Relaxed structures from a DFT study of one W atom on free-standing monolayer 1H-MoTe2 with one Te vacancy in the upper face

They can include metastable forms and reference structures, such as a clean host or a free molecule. Learned potentials proposed many of the starting structures, and made any amorphous part.

A slab (Mo21Te41W), relaxed in r2SCAN+rVV10:
63
Lattice="15.928 3.0653 0 -10.6187 12.2614 0 0 0 18" pbc="T T F"
Te 12.178 3.007 7.072
Te -6.887 12.196 7.074
Te -1.788 3.139 7.222
Te 1.785 3.148 7.218
Te -3.476 12.228 7.248
Te 5.304 3.082 7.277
Te 8.763 3.074 7.252
Te -3.544 6.113 7.33
Te 0.017 6.145 7.321
Te 3.556 6.151 7.346
Te 7.05 6.193 7.31
Te 10.575 6.167 7.294
Te -5.276 9.172 7.305
Te -1.742 9.157 7.31
Te 1.8 9.211 7.333
Te 8.828 9.254 7.32
Te -0.005 12.227 7.293
Te 3.567 12.354 7.324
Te 7.052 12.36 7.327
Te -0.006 0.154 7.357
Te 5.307 9.279 7.361
Mo 2.114 1.031 8.893
Mo 13.8 4.087 8.893
Mo 10.538 4.077 9.03
Mo -5.244 13.26 9.029
Mo 1.727 13.365 9.048
Mo 3.532 4.047 9.093
Mo 0.004 4.097 9.101
Mo 7.051 4.119 9.082
Mo -5.306 7.144 9.12
Mo -1.757 7.12 9.124
Mo 12.385 7.102 9.09
Mo 1.772 7.158 9.134
Mo 5.309 7.203 9.134
Mo 8.821 7.202 9.106
Mo -3.502 10.216 9.086
Mo 0.007 10.196 9.112
Mo -7.033 10.299 9.053
Mo 3.521 10.31 9.129
Mo 7.1 10.318 9.125
Mo -1.78 13.292 9.063
Mo 5.305 13.46 9.133
W -0.009 0.732 10.069
Te -1.739 2.945 10.887
Te 1.736 2.951 10.888
Te 5.322 3.034 10.86
Te 8.812 3.073 10.866
Te 12.301 3.084 10.869
Te -3.54 6.081 10.902
Te 0.012 6.114 10.928
Te 3.549 6.109 10.904
Te 10.58 6.109 10.859
Te 7.069 6.156 10.908
Te -5.299 9.222 10.868
Te -1.764 9.182 10.907
Te 1.785 9.228 10.924
Te 8.836 9.243 10.924
Te 5.31 9.289 10.909
Te -7.007 12.279 10.868
Te -3.513 12.262 10.873
Te 0 12.284 10.857
Te 3.535 12.44 10.898
Te 7.08 12.442 10.896

A slab (Mo21Te41W, net moment 2 μB), relaxed in r2SCAN+rVV10:
63
Lattice="15.928 3.0653 0 -10.6187 12.2614 0 0 0 18" pbc="T T F"
W 1.798 13.288 6.473
Te 0.038 0.014 7.645
Te -1.731 3.146 7.809
Te 12.424 3.295 7.788
Te -0.16 12.165 7.829
Te 3.769 12.167 7.785
Te 7.181 12.244 7.814
Te 1.81 3.042 7.876
Te 5.324 3.069 7.93
Te 8.835 3.087 7.877
Te -3.524 6.13 7.913
Te 0.034 6.144 7.902
Te 3.572 6.112 7.927
Te 7.105 6.13 7.936
Te 10.61 6.191 7.902
Te 5.37 9.143 7.903
Te -5.264 9.195 7.907
Te -1.772 9.151 7.896
Te 1.8 9.165 7.862
Te 8.873 9.207 7.922
Te -7.079 12.29 7.872
Te -3.584 12.265 7.9
Mo 14.358 4.156 9.515
Mo 1.804 13.294 9.47
Mo 5.475 13.41 9.516
Mo 1.645 0.938 9.584
Mo 3.57 10.178 9.648
Mo 5.29 1.021 9.708
Mo -3.494 4.066 9.684
Mo 0.03 4.07 9.658
Mo 3.547 4.063 9.713
Mo 7.108 4.081 9.72
Mo 10.605 4.119 9.654
Mo -1.749 7.137 9.708
Mo 5.339 7.138 9.728
Mo -5.285 7.157 9.716
Mo 1.801 7.163 9.699
Mo 8.866 7.176 9.729
Mo -7.064 10.239 9.662
Mo -3.504 10.227 9.701
Mo 0.032 10.163 9.665
Mo 7.095 10.259 9.688
Mo -1.804 13.317 9.673
Te 12.558 3.066 11.276
Te 3.632 12.393 11.277
Te 1.721 2.939 11.448
Te 0.088 12.302 11.352
Te -1.673 2.978 11.459
Te 5.317 3.055 11.515
Te 8.905 3.064 11.495
Te -3.509 6.101 11.499
Te 0.037 6.099 11.481
Te 3.543 6.111 11.512
Te 7.106 6.126 11.527
Te 10.663 6.12 11.49
Te -5.301 9.226 11.483
Te -1.731 9.195 11.494
Te 1.812 9.221 11.484
Te 5.325 9.226 11.488
Te 8.852 9.239 11.509
Te -7.204 12.266 11.454
Te -3.535 12.273 11.497
Te 7.06 12.378 11.46

A slab (Mo21Te41W, net moment 2 μB), relaxed in r2SCAN+rVV10:
63
Lattice="15.928 3.0653 0 -10.6187 12.2614 0 0 0 18" pbc="T T F"
W -7.109 10.222 6.473
Te 15.884 3.073 7.645
Te 1.721 3.144 7.815
Te -5.158 9.088 7.83
Te 3.437 12.237 7.809
Te 6.85 12.16 7.789
Te -7.126 12.489 7.785
Te -1.808 3.033 7.873
Te 5.312 3.127 7.903
Te 8.836 3.086 7.927
Te 12.376 3.095 7.877
Te -3.534 6.073 7.9
Te 3.505 6.129 7.922
Te 7.054 6.136 7.935
Te 10.596 6.124 7.931
Te -0.035 6.153 7.907
Te 5.248 9.141 7.902
Te -1.742 9.199 7.896
Te 1.749 9.193 7.914
Te 8.824 9.156 7.877
Te -3.541 12.285 7.863
Te -0.041 12.267 7.902
Mo 1.563 1.084 9.517
Mo -7.118 10.224 9.47
Mo 5.137 13.404 9.516
Mo 5.315 1.05 9.648
Mo 14.28 4.003 9.584
Mo -0.039 4.072 9.662
Mo 3.483 4.063 9.688
Mo 7.064 4.102 9.728
Mo 10.623 4.088 9.713
Mo -5.335 7.089 9.674
Mo 5.267 7.138 9.728
Mo 12.385 7.118 9.708
Mo -1.808 7.161 9.701
Mo 1.74 7.154 9.716
Mo 8.826 7.163 9.72
Mo -0.01 10.226 9.708
Mo 7.045 10.172 9.654
Mo -3.521 10.256 9.665
Mo 3.522 10.251 9.684
Mo -1.808 13.287 9.699
Mo 1.756 13.3 9.658
Te -7.252 12.258 11.277
Te 6.981 12.39 11.276
Te 12.509 3.069 11.449
Te -5.402 9.234 11.353
Te -1.725 2.937 11.454
Te 1.665 2.973 11.46
Te 5.263 3.047 11.488
Te 8.851 3.061 11.512
Te -3.565 6.111 11.498
Te -0.043 6.106 11.484
Te 3.488 6.094 11.509
Te 7.056 6.139 11.527
Te 10.61 6.125 11.515
Te -1.801 9.213 11.494
Te 1.767 9.22 11.499
Te 5.283 9.222 11.49
Te 8.808 9.228 11.496
Te -3.596 12.268 11.484
Te -0.005 12.292 11.481
Te 3.554 12.371 11.46

A slab (Mo21Te41W, net moment 4 μB), relaxed in r2SCAN+rVV10:
63
Lattice="15.928 3.0653 0 -10.6187 12.2614 0 0 0 18" pbc="T T F"
W 5.288 13.225 6.335
Te -0.016 0.151 7.739
Te 3.413 12.184 7.905
Te 7.169 12.19 7.905
Te -1.821 3.071 8.001
Te 1.789 3.067 8.005
Te 12.372 3.123 7.984
Te -0.02 6.126 8.038
Te -5.286 9.208 8.022
Te -1.776 9.2 8.049
Te 1.742 9.165 8.039
Te 5.293 9.159 8.019
Te 8.845 9.174 8.05
Te -7.091 12.317 7.982
Te -3.559 12.279 8.048
Te -0.054 12.276 8.024
Te 5.311 3.084 8.063
Te 8.835 3.085 8.067
Te -3.557 6.137 8.051
Te 3.526 6.121 8.066
Te 7.067 6.132 8.082
Te 10.593 6.147 8.057
Mo 5.291 13.412 9.6
Mo 1.636 0.961 9.701
Mo 14.264 4.033 9.701
Mo 5.275 1.036 9.833
Mo -0.018 4.041 9.789
Mo 3.521 4.069 9.85
Mo 10.631 4.108 9.839
Mo -1.782 7.149 9.844
Mo 12.374 7.147 9.842
Mo -5.334 7.173 9.835
Mo -3.55 10.233 9.84
Mo 0.002 10.235 9.829
Mo 3.546 10.203 9.803
Mo 7.036 10.212 9.807
Mo -7.096 10.277 9.759
Mo -1.792 13.295 9.849
Mo 1.756 13.344 9.761
Mo 7.07 4.092 9.875
Mo 1.746 7.139 9.85
Mo 5.287 7.158 9.861
Mo 8.84 7.161 9.871
Te 3.613 12.39 11.483
Te 6.969 12.398 11.484
Te 1.692 2.94 11.577
Te -1.73 2.951 11.576
Te 12.513 3.082 11.565
Te -3.557 6.134 11.633
Te -0.022 6.077 11.619
Te -5.368 9.242 11.604
Te -1.772 9.208 11.629
Te 1.775 9.216 11.623
Te 5.289 9.229 11.635
Te 8.81 9.244 11.634
Te -7.226 12.276 11.564
Te -3.574 12.272 11.64
Te 0.033 12.301 11.605
Te 5.284 3.055 11.657
Te 8.871 3.072 11.651
Te 3.506 6.112 11.651
Te 7.061 6.143 11.666
Te 10.623 6.134 11.658

A slab (Mo21Te41W, net moment 2 μB), relaxed in r2SCAN+rVV10:
63
Lattice="15.928 3.0653 0 -10.6187 12.2614 0 0 0 18" pbc="T T F"
W 0 4.055 6.474
Te 5.31 15.281 7.645
Te -1.958 2.908 7.785
Te 1.959 2.912 7.789
Te 12.331 2.98 7.815
Te 0.003 6.311 7.83
Te -7.021 12.181 7.809
Te 5.373 3.036 7.902
Te 8.854 3.032 7.922
Te -3.574 6.114 7.863
Te 3.573 6.125 7.876
Te 7.073 6.102 7.935
Te 10.55 6.099 7.903
Te -5.307 9.154 7.902
Te -1.8 9.215 7.896
Te 1.803 9.226 7.9
Te 5.313 9.175 7.931
Te 8.824 9.171 7.927
Te -3.54 12.241 7.914
Te -0.016 12.217 7.907
Te 3.572 12.241 7.873
Te 7.046 12.231 7.876
Mo 1.737 0.807 9.516
Mo 14.193 3.874 9.516
Mo 0 4.047 9.47
Mo 12.347 7.139 9.648
Mo 5.307 13.427 9.584
Mo 10.654 4.047 9.688
Mo 3.582 4.076 9.654
Mo 7.099 4.053 9.728
Mo -5.308 7.114 9.699
Mo -1.826 7.145 9.665
Mo 5.297 7.123 9.72
Mo 8.829 7.128 9.728
Mo 1.823 7.159 9.673
Mo -7.101 10.193 9.658
Mo -3.556 10.201 9.708
Mo -0.002 10.176 9.701
Mo 3.556 10.228 9.708
Mo 7.062 10.217 9.713
Mo -5.343 13.247 9.684
Mo -1.771 13.253 9.716
Mo 1.788 13.253 9.662
Te -1.694 2.914 11.277
Te 1.693 2.911 11.276
Te -0.001 6.028 11.353
Te 7.002 12.36 11.449
Te 5.285 3.026 11.49
Te 8.892 3.035 11.509
Te 12.507 3.018 11.459
Te -3.532 6.075 11.484
Te 3.518 6.076 11.495
Te 7.069 6.103 11.527
Te 10.644 6.096 11.488
Te -5.348 9.173 11.481
Te -1.783 9.156 11.494
Te 1.786 9.18 11.497
Te 5.305 9.188 11.515
Te 8.837 9.196 11.512
Te -7.195 12.215 11.46
Te -3.573 12.243 11.499
Te 0.029 12.233 11.484
Te 3.614 12.361 11.454

A slab (Mo21Te41W), relaxed in r2SCAN+rVV10:
63
Lattice="15.928 3.0653 0 -10.6187 12.2614 0 0 0 18" pbc="T T F"
Te -10.496 12.193 6.949
Te 8.745 2.966 7.236
Te 1.837 3.108 7.221
Te -3.521 6.267 7.235
Te 3.558 12.185 7.226
Te 12.355 2.945 7.313
Te 5.333 3.048 7.338
Te -1.682 3.158 7.318
Te 3.584 6.137 7.335
Te 0.026 6.192 7.33
Te -5.32 9.191 7.347
Te -1.757 9.22 7.331
Te 1.801 9.2 7.324
Te 5.37 9.153 7.335
Te -3.566 12.213 7.331
Te -0.038 12.231 7.326
Te 7.096 12.223 7.302
Te -7.069 12.255 7.298
Te 7.141 6.097 7.357
Te 10.715 6.074 7.424
Te 8.903 9.158 7.353
Mo 1.657 1.081 8.988
Mo 5.222 13.357 8.988
Mo 10.396 3.766 9.133
Mo 7.119 4.044 9.147
Mo 0.158 4.12 9.078
Mo 3.555 4.065 9.104
Mo -3.386 4.437 9.132
Mo 12.679 4.939 9.079
Mo 5.361 7.114 9.141
Mo -1.784 7.198 9.134
Mo 1.809 7.177 9.123
Mo -7.108 10.225 9.106
Mo -3.539 10.199 9.142
Mo 0.014 10.213 9.125
Mo 3.6 10.213 9.101
Mo 7.123 10.198 9.124
Mo 1.827 13.138 9.077
Mo -5.314 13.263 9.121
Mo -1.831 13.26 9.14
W 15.002 3.609 9.217
Mo -5.27 7.139 9.15
Mo 8.882 7.135 9.159
Te 10.764 6.047 10.84
Te -7.235 12.291 10.849
Te 6.985 12.35 10.849
Te 12.558 2.913 10.891
Te -1.546 2.994 10.889
Te 1.788 3.002 10.89
Te 5.299 3.039 10.916
Te 0.036 6.149 10.893
Te 3.563 6.107 10.917
Te 7.128 6.096 10.948
Te -5.353 9.213 10.919
Te -1.744 9.221 10.941
Te 1.82 9.213 10.912
Te 5.35 9.183 10.915
Te 8.882 9.185 10.947
Te -3.591 12.221 10.946
Te 0.008 12.249 10.901
Te 3.62 12.277 10.883
Te -3.497 6.261 11.048
Te 8.761 2.952 11.051

A slab (Mo21Te41W, net moment 2 μB), relaxed in r2SCAN+rVV10:
63
Lattice="15.928 3.0653 0 -10.6187 12.2614 0 0 0 18" pbc="T T F"
Te 7.273 12.15 7.032
Te -3.488 6.257 7.143
Te -10.53 12.234 7.094
Te 12.214 2.943 7.15
Te 1.792 3.025 7.243
Te 8.702 2.977 7.18
Te -1.694 3.163 7.236
Te 8.922 9.127 7.246
Te -5.228 9.176 7.237
Te -1.722 9.207 7.249
Te -7.02 12.232 7.154
Te -3.572 12.236 7.249
Te -0.133 12.179 7.174
Te 5.279 3.058 7.288
Te 3.555 6.136 7.288
Te 7.108 6.105 7.281
Te 0.046 6.208 7.253
Te 1.822 9.243 7.258
Te 5.347 9.203 7.278
Te 3.578 12.339 7.285
Te 10.747 6.056 7.368
Mo 1.841 0.852 8.926
Mo 5.701 13.21 8.864
Mo 0.092 4.172 9.028
Mo -3.384 4.427 9.049
Mo 12.748 4.867 9.033
Mo -5.247 7.126 9.034
Mo -7.048 10.192 8.967
Mo -3.488 10.218 9.048
Mo 7.171 10.234 9.013
Mo 3.578 10.272 9.046
Mo 1.461 13.157 9.044
W 3.573 14.674 8.958
Mo 10.375 3.796 9.067
Mo 3.525 4.074 9.063
Mo 7.086 4.051 9.08
Mo 5.348 7.144 9.071
Mo 8.882 7.122 9.064
Mo -1.777 7.202 9.053
Mo 1.802 7.226 9.068
Mo 0.028 10.233 9.063
Mo -5.336 13.231 9.051
Mo -1.823 13.244 9.068
Te 10.758 6.063 10.748
Te 3.689 12.481 10.72
Te 1.734 2.894 10.775
Te 5.261 3.032 10.85
Te -1.67 3.124 10.817
Te 0.037 6.182 10.846
Te -5.295 9.197 10.798
Te 5.366 9.244 10.817
Te 8.901 9.177 10.833
Te -7.142 12.175 10.836
Te 12.312 2.945 10.923
Te 3.546 6.13 10.856
Te 7.113 6.117 10.867
Te -3.505 6.266 10.949
Te -1.736 9.206 10.863
Te 1.838 9.266 10.866
Te -3.599 12.223 10.867
Te -0.112 12.19 10.945
Te 7.182 12.283 10.857
Te 8.719 2.965 10.969

A slab (Mo21Te41W), relaxed in r2SCAN+rVV10:
63
Lattice="15.928 3.0653 0 -10.6187 12.2614 0 0 0 18" pbc="T T F"
Te 7.226 12.113 7.039
Te 8.626 2.933 7.108
Te 12.236 2.928 7.122
Te -3.497 6.207 7.086
Te 3.533 6.295 7.125
Te -3.526 12.134 7.099
Te -0.164 12.172 7.095
Te -1.701 3.115 7.234
Te 1.681 3.252 7.167
Te 7.056 6.058 7.221
Te 0.021 6.283 7.161
Te -5.228 9.106 7.208
Te 8.914 9.094 7.21
Te -1.739 9.175 7.187
Te 5.342 9.226 7.234
Te 1.803 9.302 7.188
Te -7.048 12.044 7.209
Te 5.083 2.945 7.316
Te 10.714 6.016 7.306
Te 3.57 12.422 7.269
Te 0.587 0.259 9
Mo 3.013 1.757 9
Mo 10.301 3.754 9.001
Mo 6.996 3.986 9
Mo -0.006 4.338 9
Mo -3.417 4.392 9
Mo 3.387 4.408 9.001
Mo 12.673 4.837 9.001
Mo -5.218 7.068 9
Mo 5.305 7.149 9
Mo 8.849 7.069 9
Mo -1.79 7.182 9
Mo 1.798 7.286 9
Mo -7.047 9.952 9
Mo -3.468 10.196 9
Mo -0.008 10.234 9
Mo 7.174 10.178 9
Mo 3.551 10.281 9
Mo 5.705 12.949 9
Mo -5.169 12.969 9.001
Mo 1.386 13.11 9
Mo -1.869 13.202 9.001
W 3.513 14.595 9
Te 5.083 2.945 10.685
Te 10.714 6.016 10.695
Te 3.57 12.422 10.732
Te -1.701 3.115 10.767
Te 1.681 3.251 10.833
Te 7.056 6.058 10.78
Te 0.021 6.283 10.84
Te -5.228 9.106 10.793
Te 8.914 9.094 10.79
Te -1.739 9.175 10.814
Te 5.342 9.226 10.766
Te 1.803 9.302 10.812
Te -7.048 12.044 10.791
Te 8.626 2.933 10.893
Te 12.236 2.928 10.879
Te -3.497 6.207 10.915
Te 3.533 6.295 10.876
Te -3.526 12.134 10.902
Te -0.164 12.172 10.906
Te 7.226 12.113 10.961

A slab (Mo21Te41W), relaxed in r2SCAN+rVV10:
63
Lattice="15.928 3.0653 0 -10.6187 12.2614 0 0 0 18" pbc="T T F"
Te 11.982 3.037 6.87
Te 7.202 12.144 7.016
Te -3.47 6.046 7.093
Te 0.034 6.215 7.135
Te 3.525 6.286 7.101
Te -1.735 9.159 7.14
Te 1.815 9.311 7.121
Te -3.521 12.138 7.076
Te -0.079 12.285 7.15
Te 3.596 12.507 7.104
Te -1.584 2.757 7.249
Te 8.583 2.995 7.151
Te 1.7 3.209 7.224
Te 7.017 6.068 7.197
Te -5.246 9.079 7.176
Te 8.888 9.096 7.17
Te 5.335 9.243 7.19
Te 5.07 2.937 7.332
Te 10.644 6.024 7.335
Te -7.091 12.092 7.253
W 14.502 2.878 7.931
Mo -5.219 7.021 8.948
Mo -1.76 7.13 8.947
Mo 0.023 10.235 8.924
Mo 3.553 10.367 8.918
Mo 5.629 13.113 8.901
Mo 1.625 13.474 8.892
Mo 10.356 3.791 9.03
Mo 6.93 4.024 9.013
Mo -3.391 4.13 8.967
Mo -0.03 4.287 9.014
Mo 3.4 4.427 9.017
Mo 8.784 7.097 8.986
Mo 5.276 7.175 8.969
Mo 1.802 7.292 8.959
Mo -7.069 9.962 8.985
Mo -3.478 10.177 8.953
Mo 7.152 10.225 8.96
Mo -5.151 12.962 9.004
Mo -1.908 13.24 8.969
Mo 3.041 1.779 9.079
Mo 13.013 4.297 9.194
Te 0.613 0.286 9.487
Te 3.599 12.506 10.615
Te 5.082 2.941 10.725
Te 10.657 6.03 10.665
Te -5.22 9.058 10.746
Te -1.714 9.169 10.736
Te 5.305 9.282 10.703
Te 1.829 9.355 10.741
Te -0.047 12.252 10.706
Te -3.48 6.076 10.801
Te 7.007 6.099 10.785
Te 0.027 6.29 10.806
Te 8.891 9.126 10.76
Te -6.96 12.021 10.84
Te -1.697 3.032 10.86
Te 8.586 2.955 10.861
Te 1.706 3.332 10.882
Te 3.523 6.351 10.862
Te -3.473 12.102 10.873
Te 7.157 12.168 10.876
Te 12.069 2.834 11.13

A slab (Mo21Te41W), relaxed in r2SCAN+rVV10:
63
Lattice="15.928 3.0653 0 -10.6187 12.2614 0 0 0 18" pbc="T T F"
Te 1.638 2.995 7.103
Te 5.254 3.038 7.089
Te -1.797 3.137 7.133
Te 8.889 3.103 7.098
Te 12.528 3.112 7.111
Te -0.003 6.145 7.132
Te 3.531 6.115 7.076
Te 7.088 6.128 7.093
Te -3.528 6.172 7.129
Te 10.665 6.175 7.141
Te -5.303 9.202 7.144
Te -1.735 9.227 7.094
Te 1.838 9.239 7.099
Te 5.373 9.192 7.141
Te 8.886 9.179 7.137
Te -7.206 12.187 7.102
Te 7.133 12.194 7.132
Te -3.549 12.277 7.076
Te 0.035 12.298 7.071
Te 3.653 12.366 7.114
W 4.703 14.969 7.931
Mo 1.642 0.947 8.867
Mo -0.067 4.106 8.947
Mo 3.469 4.073 8.874
Mo 7.06 4.08 8.866
Mo 10.683 4.119 8.908
Mo 5.306 7.123 8.895
Mo 8.862 7.129 8.919
Mo -5.287 7.159 8.938
Mo -1.761 7.204 8.916
Mo 1.799 7.177 8.88
Mo -3.5 10.253 8.888
Mo 0.048 10.265 8.877
Mo 3.611 10.258 8.911
Mo -5.354 13.24 8.871
Mo -1.749 13.3 8.866
Mo 1.783 13.301 8.9
Mo -3.528 4.174 8.972
Mo -7.102 10.158 8.952
Mo 7.153 10.171 8.971
Mo 14.004 4.397 9.109
Mo 5.515 12.993 9.108
Te 5.264 3.04 10.639
Te 5.204 15.264 10.646
Te 1.724 3.01 10.672
Te 8.848 3.088 10.653
Te 3.525 6.101 10.68
Te 7.065 6.093 10.69
Te 10.632 6.136 10.725
Te 0.03 6.189 10.696
Te 8.91 9.136 10.75
Te -5.251 9.229 10.708
Te 1.813 9.219 10.671
Te 5.325 9.158 10.708
Te -1.724 9.258 10.691
Te -7.147 12.258 10.674
Te -3.542 12.299 10.667
Te 0.005 12.288 10.68
Te 12.335 3.056 10.784
Te -3.517 6.221 10.754
Te 3.511 12.228 10.778
Te -1.784 3.283 10.926
Te 7.261 12.127 10.929

A slab (Mo21Te41W, net moment 2 μB), relaxed in r2SCAN+rVV10:
63
Lattice="15.928 3.0653 0 -10.6187 12.2614 0 0 0 18" pbc="T T F"
Te 12.143 2.933 6.985
Te -6.844 12.12 6.982
Te 5.295 3.062 7.24
Te 8.762 3.06 7.222
Te 0.017 6.241 7.215
Te -5.262 9.128 7.244
Te -3.477 12.225 7.212
Te -0.017 12.193 7.236
Te 5.307 15.317 7.157
Te -1.803 3.089 7.292
Te 1.796 3.094 7.291
Te -3.52 6.112 7.29
Te 10.577 6.139 7.265
Te 3.535 6.155 7.314
Te 7.04 6.163 7.287
Te -1.756 9.165 7.277
Te 1.81 9.214 7.306
Te 5.311 9.238 7.312
Te 8.834 9.216 7.293
Te 3.57 12.299 7.262
Te 7.057 12.295 7.272
Mo 2.229 0.841 8.861
Mo 13.685 3.91 8.866
Mo 10.552 4.044 8.997
Mo 7.036 4.083 9.05
Mo -7.017 10.241 8.988
Mo -3.528 10.211 9.043
Mo -5.259 13.239 8.99
Mo -1.763 13.276 9.023
Mo 1.726 13.309 8.986
Mo 5.302 13.439 9.016
W -0.006 1.854 9.104
Mo 3.568 4.081 9.072
Mo 0.002 4.404 9.121
Mo -5.284 7.127 9.079
Mo -1.748 7.138 9.1
Mo 12.35 7.14 9.071
Mo 1.757 7.173 9.113
Mo 5.292 7.191 9.103
Mo 8.822 7.16 9.074
Mo 0.003 10.193 9.076
Mo 3.553 10.291 9.096
Mo 7.085 10.273 9.089
Te -1.808 2.921 10.85
Te 1.797 2.921 10.849
Te 5.314 3.006 10.837
Te 8.814 3.054 10.826
Te 10.581 6.081 10.836
Te -5.304 9.189 10.831
Te -3.512 12.257 10.826
Te 0.005 12.262 10.824
Te 3.559 12.436 10.826
Te 7.068 12.421 10.809
Te 12.282 3.005 10.883
Te -3.533 6.094 10.886
Te 3.537 6.117 10.887
Te 7.059 6.127 10.869
Te -1.783 9.206 10.87
Te 1.797 9.249 10.89
Te 8.844 9.214 10.877
Te 5.316 9.259 10.892
Te -6.982 12.196 10.878
Te 0.008 6.248 11.018

A slab (Mo21Te41W, net moment 2 μB), relaxed in r2SCAN+rVV10:
63
Lattice="15.928 3.0653 0 -10.6187 12.2614 0 0 0 18" pbc="T T F"
Te 5.178 15.276 7.005
Te 12.213 3.021 7.096
Te 3.382 12.195 7.082
Te 1.803 3.23 7.216
Te 0.005 6.304 7.199
Te -5.182 9.108 7.213
Te -6.969 12.231 7.243
Te -0.099 12.243 7.235
Te 5.29 3.093 7.281
Te 8.786 3.098 7.304
Te -3.498 6.102 7.33
Te 3.546 6.212 7.336
Te 7.081 6.188 7.331
Te 10.639 6.158 7.303
Te -1.758 9.201 7.3
Te 1.776 9.234 7.282
Te 8.864 9.236 7.342
Te 5.336 9.27 7.293
Te -3.56 12.239 7.302
Te -1.688 3.038 7.354
Te 7.077 12.364 7.356
Mo 13.97 3.762 8.915
Mo 4.902 13.309 8.908
W 0.406 1.786 8.984
Mo -8.924 11.717 8.995
Mo 1.696 13.279 8.985
Mo 5.342 1.085 9.097
Mo -3.502 4.055 9.103
Mo 3.583 4.13 9.101
Mo 7.033 4.127 9.104
Mo 10.63 4.087 9.058
Mo 0.117 4.431 9.067
Mo -5.255 7.164 9.122
Mo -1.728 7.166 9.11
Mo 1.724 7.237 9.102
Mo 8.882 7.174 9.121
Mo 5.316 7.254 9.114
Mo -6.759 10.156 9.075
Mo -3.529 10.174 9.102
Mo 0.009 10.252 9.075
Mo 3.543 10.304 9.06
Mo 7.07 10.28 9.102
Mo -1.796 13.283 9.073
Te -1.59 2.858 10.723
Te 6.969 12.531 10.727
Te 12.368 2.989 10.88
Te 1.792 3.102 10.882
Te 5.303 3.092 10.92
Te 8.838 3.088 10.856
Te -3.481 6.085 10.903
Te 10.661 6.109 10.894
Te 3.533 6.198 10.877
Te 7.077 6.181 10.9
Te -1.737 9.221 10.893
Te 1.793 9.28 10.88
Te 5.304 9.308 10.901
Te 8.849 9.254 10.898
Te -7.063 12.283 10.87
Te -3.543 12.256 10.881
Te -0.027 12.288 10.856
Te 3.438 12.359 10.886
Te 0.018 6.26 10.995
Te -5.208 9.145 10.989

A slab (Mo21Te41W), relaxed in r2SCAN+rVV10:
63
Lattice="15.928 3.0653 0 -10.6187 12.2614 0 0 0 18" pbc="T T F"
Te -1.784 3.274 7.086
Te 7.268 12.124 7.068
Te 12.321 3.057 7.21
Te -3.514 6.22 7.248
Te 3.515 12.239 7.238
Te 1.727 3.009 7.329
Te 3.525 6.102 7.326
Te 7.062 6.095 7.312
Te 10.63 6.136 7.28
Te 0.031 6.186 7.309
Te 8.911 9.136 7.256
Te -5.247 9.227 7.294
Te 1.816 9.222 7.333
Te 5.326 9.162 7.295
Te -1.72 9.257 7.316
Te -7.149 12.255 7.332
Te -3.544 12.297 7.334
Te 0.004 12.29 7.324
Te 5.262 3.04 7.364
Te 8.842 3.088 7.351
Te 5.203 15.264 7.361
Mo 13.987 4.378 8.895
Mo 5.538 12.995 8.897
Mo -3.529 4.175 9.032
Mo -7.099 10.15 9.05
Mo 7.153 10.174 9.032
Mo 1.639 0.952 9.138
Mo -0.06 4.101 9.059
Mo 3.468 4.071 9.13
Mo 7.055 4.083 9.137
Mo 10.679 4.117 9.095
Mo 5.307 7.127 9.11
Mo 8.86 7.129 9.084
Mo -5.282 7.158 9.065
Mo -1.76 7.201 9.089
Mo 1.798 7.179 9.124
Mo -3.499 10.254 9.115
Mo 0.053 10.268 9.127
Mo 3.614 10.259 9.094
Mo -5.353 13.24 9.133
Mo -1.754 13.299 9.138
Mo 1.773 13.319 9.104
W 4.708 14.961 10.073
Te 1.641 2.994 10.906
Te 5.253 3.037 10.915
Te -1.798 3.13 10.864
Te 8.882 3.103 10.905
Te 12.516 3.117 10.903
Te -0.002 6.142 10.873
Te 3.531 6.116 10.926
Te 7.086 6.13 10.911
Te -3.526 6.171 10.877
Te 10.663 6.175 10.862
Te -5.299 9.201 10.861
Te -1.732 9.227 10.907
Te 1.841 9.241 10.906
Te 5.375 9.195 10.864
Te 8.888 9.179 10.865
Te -7.206 12.184 10.898
Te 7.14 12.192 10.879
Te -3.551 12.276 10.929
Te 0.032 12.302 10.932
Te 3.654 12.377 10.881

A slab (Mo21Te41W, net moment 4 μB), relaxed in r2SCAN+rVV10:
63
Lattice="15.928 3.0653 0 -10.6187 12.2614 0 0 0 18" pbc="T T F"
W 14.126 4.103 6.332
Te -10.466 12.173 7.736
Te 12.294 3 7.91
Te -1.76 3.185 7.903
Te 1.84 3.025 7.986
Te -3.539 6.143 8.042
Te 0.052 6.145 8.026
Te 10.608 6.138 8.021
Te -5.29 9.19 8.04
Te 0.013 12.211 8.025
Te 3.607 12.219 7.983
Te 7.084 12.218 8.008
Te -7.036 12.278 8.005
Te 5.349 3.054 8.06
Te 8.845 3.055 8.053
Te 3.577 6.107 8.069
Te 7.099 6.115 8.085
Te -1.75 9.175 8.05
Te 1.807 9.179 8.05
Te 5.337 9.159 8.065
Te 8.861 9.187 8.067
Te -3.512 12.249 8.055
Mo 14.298 4.015 9.603
Mo 1.678 0.934 9.703
Mo 5.335 13.405 9.703
Mo 0.071 4.042 9.762
Mo 3.563 4.04 9.841
Mo 10.647 4.104 9.811
Mo -1.743 7.118 9.831
Mo 12.387 7.127 9.805
Mo -7.097 10.232 9.792
Mo -3.523 10.204 9.846
Mo 0.031 10.195 9.842
Mo 3.582 10.216 9.836
Mo 1.845 13.243 9.761
Mo -5.294 13.274 9.844
Mo -1.726 13.27 9.839
Mo 7.104 4.065 9.874
Mo 1.803 7.14 9.851
Mo 5.33 7.132 9.877
Mo 8.879 7.145 9.864
Mo -5.297 7.154 9.852
Mo 7.086 10.216 9.852
Te -1.681 2.912 11.487
Te 12.578 3.069 11.485
Te 1.732 2.924 11.567
Te 8.923 3.05 11.638
Te -3.512 6.09 11.623
Te 0.03 6.056 11.606
Te 10.671 6.108 11.638
Te -5.332 9.216 11.622
Te -1.745 9.167 11.632
Te 1.809 9.195 11.642
Te -7.186 12.26 11.577
Te -3.515 12.25 11.636
Te 0.084 12.265 11.607
Te 3.639 12.356 11.567
Te 7.022 12.365 11.578
Te 5.322 3.034 11.661
Te 3.546 6.082 11.654
Te 7.111 6.115 11.668
Te 5.325 9.198 11.66
Te 8.863 9.209 11.654
